Relaxed surfaces of K2ZnSiTe4 (I-42m)

Miller indices refer to the conventional cell with roughly a = 8.5 Å, c = 6.9 Å. A slab's termination, or an adsorbate's site, needn't be the most stable one. Unless it was free, the lattice is the bulk crystal's, which may come from another functional.

A (110) slab (6 K, 3 Si, 12 Te and 3 Zn atoms), relaxed in r2SCAN+rVV10:
24
Lattice="6.891 0 0 3.4455 6.0018 0 0 0 33.5655" pbc="T T F"
K 3.492 3.121 8.11
Te 5.029 0.02 8.788
Te 1.813 1.933 10.776
Te 5.293 4.036 10.808
Zn 3.438 5.99 10.771
Si 6.888 5.992 10.776
Te 8.512 5.986 12.729
K 3.445 2.983 13.77
K 6.893 2.99 13.791
Te 5.054 5.988 14.821
Te 5.271 1.947 16.783
Te 8.723 4.027 16.783
Si 3.442 5.99 16.783
Zn 6.886 5.985 16.783
Te 5.054 5.988 18.744
K 3.445 2.983 19.795
K 6.893 2.99 19.774
Te 8.512 5.986 20.837
Te 1.813 1.933 22.789
Te 5.293 4.036 22.758
Zn 3.438 5.99 22.794
Si 6.888 5.992 22.79
Te 5.029 0.02 24.777
K 3.492 3.121 25.456

A (110) slab (6 K, 3 Si, 12 Te and 3 Zn atoms), relaxed in r2SCAN+rVV10 with the first 11 atoms held:
24
Lattice="6.891 0 0 3.4455 6.0018 0 0 0 32.5274" pbc="T T F"
Te 5.059 0 12.744
K 3.446 3.001 13.782
K 6.891 3.001 13.782
Te 1.614 0 14.82
Si 0 0 16.783
Zn 3.446 0 16.783
Te 5.277 1.963 16.783
Te 8.723 4.039 16.783
Te 1.614 0 18.746
K 3.446 3.001 19.784
K 6.891 3.001 19.784
K 6.915 2.881 8.149
K 3.47 3.121 8.149
Te 5.079 0 8.548
Si 3.447 0 10.755
Zn 6.837 0 10.796
Te 1.77 1.975 10.817
Te 5.216 4.027 10.817
Te 5.048 0 20.689
Si 3.423 0 22.656
Zn 6.853 0 22.77
Te 1.802 1.943 22.767
Te 5.248 4.059 22.767
Te 4.997 0 24.597

A (100) slab (6 K, 3 Si, 12 Te and 3 Zn atoms), relaxed in r2SCAN+rVV10:
24
Lattice="6.891 0 0 0 8.4879 0 0 0 26.8237" pbc="T T F"
Te 1.853 1.381 7.723
Te 5.038 7.106 7.723
Zn 0 0 9.06
Si 3.446 0 9.113
K 0 4.244 9.184
K 3.446 4.244 9.323
Te 5.069 1.386 10.512
Te 1.822 7.101 10.512
Te 1.612 2.847 12.034
Te 5.28 5.641 12.034
K 0 0 13.412
K 3.446 0 13.412
Si 0 4.244 13.412
Zn 3.446 4.244 13.412
Te 5.28 2.847 14.789
Te 1.612 5.641 14.789
Te 1.822 1.386 16.312
Te 5.069 7.101 16.312
K 3.446 4.244 17.501
K 0 4.244 17.639
Si 3.446 0 17.71
Zn 0 0 17.764
Te 5.038 1.381 19.1
Te 1.853 7.106 19.1

A (301) slab (8 K, 4 Si, 16 Te and 4 Zn atoms), relaxed in r2SCAN+rVV10 with the first 12 atoms held:
32
Lattice="8.4879 0 0 4.2439 11.1739 0 0 0 25.9797" pbc="T T F"
Te 9.876 5.207 11.623
Te 11.344 8.952 11.574
K 4.244 3.187 12.294
Si 8.488 3.187 12.294
Te 1.388 1.167 12.965
Te 7.1 8.596 13.015
K 4.244 6.375 13.603
Zn 8.488 6.375 13.603
Te 5.632 0.408 14.24
Te 7.1 4.153 14.191
K 4.244 9.562 14.911
Si 8.488 9.562 14.911
Te 2.901 7.003 7.807
K 8.887 3.977 8.145
Te 3.278 2.423 8.796
Zn 3.84 4.818 8.919
Te 5.612 10.039 8.952
K 8.507 7.832 9.656
Si 4.28 8.023 9.668
Te 5.687 6.028 10.406
Te 7.058 2.233 10.464
Zn 0.025 0.013 10.911
K 8.46 11.16 10.917
Te 9.918 7.59 15.569
Te 2.839 3.708 15.664
K 8.506 1.615 16.131
Zn 4.228 1.419 16.245
Te 7.13 10.438 16.89
Si 4.712 4.522 17.028
Te 5.4 6.793 17.148
K 8.444 5.278 17.51
Te 5.738 2.656 18.21

A (201) slab (12 K, 6 Si, 24 Te and 6 Zn atoms), relaxed in r2SCAN+rVV10:
48
Lattice="8.4879 0 0 0 16.1861 0 0 0 25.2651" pbc="T T F"
Te 7.108 0.725 7.77
K 8.044 11.729 7.844
Te 5.637 8.788 7.861
K 4.319 3.405 8.01
Te 5.164 13.459 8.013
Te 7.36 4.998 8.234
Zn 4.62 11.12 8.58
Si 8.087 2.772 8.651
Te 2.876 6.062 9.553
Te 1.445 13.824 9.761
Si 4.313 8.113 9.903
K 0.01 8.211 9.878
Zn 0.026 16.034 9.914
K 4.296 16.169 9.872
Te 1.448 2.202 10.166
Te 2.858 10.158 10.293
Te 7.147 11.131 11.433
Te 5.622 2.887 11.453
K 4.34 13.23 11.6
K 0.032 5.189 11.701
Zn 4.247 5.201 11.687
Si 0.011 13.254 11.765
Te 5.69 7.443 11.932
Te 7.141 15.384 12.094
Te 2.897 0.094 13.171
Te 1.446 8.035 13.333
Si 4.255 2.224 13.5
Zn 0.003 10.277 13.578
K 4.276 10.289 13.564
K 0.096 2.248 13.665
Te 2.903 4.347 13.832
Te 1.378 12.591 13.812
Te 7.102 5.32 14.972
Te 5.692 13.276 15.099
K 4.254 7.267 15.387
Si 0.069 7.365 15.362
K 0.052 15.495 15.393
Zn 4.27 15.63 15.351
Te 5.689 1.653 15.504
Te 7.12 9.415 15.712
Si 3.843 12.705 16.614
Zn 0.377 4.358 16.685
Te 3.116 10.48 17.031
Te 0.92 2.019 17.253
K 0.075 12.073 17.256
K 3.8 3.749 17.421
Te 1.393 6.69 17.404
Te 2.864 14.753 17.495
